Relaxed surfaces of SiF12S2 (R-3)

Miller indices refer to the conventional cell with roughly a = 5.5 Å, c = 24.9 Å. A slab's termination, or an adsorbate's site, needn't be the most stable one. Unless it was free, the lattice is the bulk crystal's, which may come from another functional.

A (0001) slab (24 F, 4 S and 2 Si atoms), relaxed in r2SCAN+rVV10:
30
Lattice="5.3486 0 0 -2.6743 4.6321 0 0 0 27.6109" pbc="T T F"
F 0.436 1.236 6.842
F -1.822 3.636 6.842
F 1.386 4.392 6.842
S 0 0 7.671
F 2.089 0.289 8.67
F 4.054 1.664 8.67
F 1.88 2.679 8.67
Si 2.674 1.544 9.646
F 3.469 0.409 10.621
F 1.294 1.423 10.621
F 3.259 2.8 10.621
S 0 3.088 11.615
F -0.437 1.851 12.444
F 1.289 3.328 12.444
F -0.853 4.085 12.444
F 0.853 2.091 15.167
F -1.289 2.848 15.167
F 0.437 4.325 15.167
S 0 3.088 15.996
F 1.38 0.121 16.99
F 4.554 1.135 16.99
F 2.089 3.376 16.99
Si 0 0 17.965
F 0.586 1.255 18.941
F -1.88 3.497 18.941
F 1.294 4.512 18.941
S 2.674 1.544 19.939
F 2.238 0.308 20.769
F 3.963 1.784 20.769
F 1.822 2.54 20.769

A (01-18) slab (48 F, 8 S and 4 Si atoms), relaxed in r2SCAN+rVV10:
60
Lattice="5.3486 0 0 0 14.8834 0 0 0 25.7666" pbc="T T F"
F 0.529 9.043 7.012
F 4.143 7.756 7.719
F 2.095 11.36 7.768
F 0.951 7.134 8.154
F 4.733 14.197 8.222
S 0.065 8.393 8.337
F 4.166 10.325 8.314
F 1.556 13.845 8.659
S 0.226 13.069 8.909
F 2.09 9.326 9.085
Si 2.801 10.848 9.172
F 3.589 12.387 9.37
F 3.104 4.93 9.451
F 1.479 11.513 10.041
F 4.567 7.166 10.159
F 1.386 3.687 10.265
F 0.072 13.598 10.346
F 3.524 10.39 10.629
F 3.534 3.07 10.679
F 1.379 6.294 10.723
S 2.672 4.352 10.823
F 4.75 5.164 11.475
Si 0.002 6.746 11.6
F 0.602 8.326 11.723
F 0.447 1.054 11.995
S 2.686 9.144 12.436
F 3.974 7.193 12.479
F 1.813 10.41 12.608
F 1.887 3.237 12.728
F 4.064 14.664 12.715
F 0.788 6.321 13.039
F 3.959 9.778 13.051
F 0.861 14.032 13.158
S 5.336 0.414 13.331
F 4.049 2.365 13.288
F 2.227 8.504 13.772
F 2.072 1.232 14.044
Si 2.673 2.812 14.166
F 3.273 4.394 14.292
S 0.002 5.206 14.944
F 1.295 3.264 15.044
F 4.489 6.488 15.088
F 4.499 14.052 15.138
F 2.602 10.844 15.421
F 1.288 5.871 15.502
F 3.456 2.392 15.608
F 1.196 12.929 15.726
F 4.919 4.628 16.316
F 4.434 12.055 16.397
Si 5.222 13.593 16.595
F 0.585 0.232 16.682
S 2.448 11.372 16.857
F 1.119 10.596 17.107
S 2.609 1.164 17.43
F 3.29 10.244 17.545
F 3.857 14.117 17.452
F 1.723 2.424 17.613
F 3.88 1.802 18.047
F 0.58 13.081 17.999
F 2.145 0.515 18.755

A (10-17) slab (48 F, 8 S and 4 Si atoms), relaxed in r2SCAN+rVV10:
60
Lattice="5.3486 0 0 -2.6743 13.6292 0 0 0 29.7129" pbc="T T F"
F 0.048 6.212 7.532
F -0.647 4.018 7.781
F 1.525 4.552 7.943
S 0.195 5.082 8.564
F 3.561 5.763 9.022
F 1.454 6.71 9.599
F 1.814 9.527 9.678
F -1.389 10.158 10.103
F 3.502 7.665 10.425
Si 2.776 6.145 10.531
F 2.07 4.649 10.57
S 2.684 9.836 10.922
F 2.235 11.313 11.017
F 4.144 5.531 11.325
F 0.605 9.482 11.917
F 2.071 6.615 11.983
F -0.861 13.298 12.493
F -1.369 10.591 12.711
F 3.961 0.272 12.933
F 0.494 4.808 13.011
S 0.038 6.286 13.106
F 0.794 11.416 13.334
Si 0.006 9.925 13.443
F -0.786 8.427 13.545
S 0.002 13.598 13.744
F 2.24 1.451 13.833
F 4.109 5.962 13.922
F 1.38 9.25 14.166
F 0.918 6.584 14.348
F -2.08 13.232 14.747
F -0.594 10.353 14.966
F 4.431 3.372 15.365
F 3.968 0.706 15.547
F 1.24 3.994 15.791
F 3.109 8.505 15.88
S 2.673 9.987 15.969
F 0.786 1.529 16.168
Si -0.006 0.031 16.27
F 1.88 12.17 16.379
S -0.038 3.67 16.607
F -0.494 5.148 16.702
F 1.388 9.684 16.78
F -1.306 12.994 17.002
F -1.813 10.287 17.22
F 3.277 3.341 17.73
F 4.743 0.474 17.796
F 1.205 4.425 18.387
F 0.439 12.272 18.696
S 2.665 0.12 18.791
F 3.278 5.307 19.143
Si 2.572 3.811 19.182
F 1.847 2.291 19.288
F -1.285 13.428 19.61
F 3.534 0.428 20.035
F 3.895 3.246 20.114
F 1.787 4.193 20.691
S -0.195 4.874 21.149
F 3.824 5.404 21.77
F 0.647 5.938 21.932
F -0.048 3.744 22.181

A (01-15) slab (48 F, 8 S and 4 Si atoms), relaxed in r2SCAN+rVV10:
60
Lattice="5.3486 0 0 2.6743 11.3375 0 0 0 27.2513" pbc="T T F"
F 5.861 11.237 6.897
F 2.061 5.26 7.012
F 4.748 2.357 7.123
F 4.228 5.001 7.524
F 1.472 1.446 7.858
S 2.897 4.285 7.906
F 4.129 10.146 7.886
S 5.399 10.911 8.336
F 6.286 9.644 8.448
F 0.91 3.691 8.46
Si 5.466 2.146 8.595
F 4.751 0.643 8.839
F 2.729 5.073 9.217
F 4.154 2.981 9.32
F 0.856 2.002 10.109
F 3.107 7.761 10.25
F 4.566 10.117 10.398
F 6.73 9.405 11.147
F 6.736 6.765 11.352
F 3.273 0.276 11.644
S 2.676 7.544 11.725
F 3.53 6.263 11.907
Si 5.353 10.047 11.896
F 4.499 2.493 12.025
F 4.758 8.479 12.147
S 5.366 1.215 12.156
F 1.294 1.973 12.599
F 3.973 10.681 12.648
F 6.139 9.979 13.393
F 4.906 0.916 13.604
F 5.791 4.71 13.647
F 1.884 6.984 13.859
F 4.05 6.282 14.603
F 4.055 3.652 14.652
S 5.332 4.411 15.095
F 3.265 8.484 15.105
F 0.849 3.132 15.227
F 4.493 10.7 15.344
Si 2.67 6.916 15.356
S 5.347 9.419 15.526
F 2.075 5.35 15.607
F 6.636 10.198 15.899
F 6.641 7.558 16.104
F 3.457 6.846 16.853
F 4.916 9.202 17.001
F 4.492 3.623 17.143
F 1.194 2.645 17.932
F 2.619 0.552 18.034
F 5.947 4.983 18.412
Si 5.231 3.479 18.656
F 4.439 1.935 18.791
F 1.737 7.319 18.803
S 2.624 6.052 18.915
S 2.452 1.34 19.345
F 3.876 4.18 19.394
F 3.894 6.817 19.366
F 1.121 0.624 19.727
F 5.949 3.268 20.128
F 3.288 0.365 20.239
F 2.162 5.726 20.354
